Monoclinic SrCaSb2O2Se3 from first principles

This crystal was derived from Ca2Sb2O2Se3 (C2/m; itself a constructed crystal) by replacing 50% of the Ca by Sr in an ordered pattern.

We optimised the atoms and lattice with plane-wave r2SCAN in VASP, keeping the symmetry. We then ran the hybrid HSE06 (VASP) on the result. For comparison we relaxed it with PBEsol (VASP).

Computing times, on virtual CPUs of a shared Intel Xeon server
Method | k-points | One run
r2SCAN (VASP) | 6×6×6 | 3.9 min on 6 CPUs
PBEsol (VASP) | 6×6×6 | 3.7 min on 2 CPUs
OFR2 (VASP) | 6×6×6 | 2.1 min on 4 CPUs
SCAN (VASP) | 6×6×6 | 2.9 min on 6 CPUs
HSE06 (VASP) | 4×4×4 | 9.9 min on 16 CPUs
One run is the wall time to compute the 9-atom cell from scratch, at fixed geometry with those k-points, plus any analysis of its bands, orbitals and charges, which differs between methods.

A machine-learned potential finds that this structure, once disturbed, distorts and gains at least 5 meV per atom. Spin-orbit coupling is left out of the properties listed below, though the crystal holds Sb. Optical values are for the mean permittivity over polarisations, from direct transitions, broadened by 0.1 eV or more, and lack excitons, local fields and phonons. They have a k-mesh of their own (8×8×8), which can leave them a few per cent off. For HSE06 they come from the transitions of r2SCAN, all moved by the difference between the direct gaps, which can jump by a few tenths of an eV where that gap changes its k-point or its bands. The onset of absorption is not the band gap. In tests on known crystals, it was typically 23% too low in PBEsol and 8% too low in r2SCAN, but 9% too high with the hybrid HSE06.

The crystal is monoclinic (Cm). Its primitive cell in extended XYZ format, in Å:
9
Lattice="0 -3.9856 0 -6.6543 1.9928 0.0351 -1.5834 1.9928 -7.8435" pbc="T T T"
O -0.68 -1.993 -2.736
O -7.503 1.993 -5.08
Sr -2.265 -1.993 -4.75
Ca -6.177 1.993 -3.132
Se -6.565 -1.993 -0.015
Se -4.832 0 -5.412
Se -3.398 0 -2.262
Sb -1.804 -1.993 -1.11
Sb -6.38 1.993 -6.701

Sr has 3 O at 2.47 to 2.56 and 3 Se at 3.24 to 3.32 Å; Ca has 3 O at 2.34 to 2.36 and 1 Se at 3.14 Å; Sb has 1 O at 1.97 to 1.98 and 4 Se at 2.80 to 2.95 Å.

Property | r2SCAN | HSE06 | PBEsol
Band gap (eV) | 0.79 | 1.03 | 0.42
Formation energy (eV/atom) | −1.676 | n/a | −1.548
Volume per atom (Å³) | 23.14 | n/a | 22.34
Onset of strong absorption (10 per μm), in eV | 1.61 | 1.77 | 1.38
Reflectance at 589 nm (%) | 42.9 | 41.3 | 46.1
Refractive index at 589 nm | 4.14 | 4.26 | 4.00

In r2SCAN the gap is indirect; the valence edge is mainly Se p.

At 0 K, the machine-learned potential SevenNet-l3i5 finds almost no stiffness against one strain.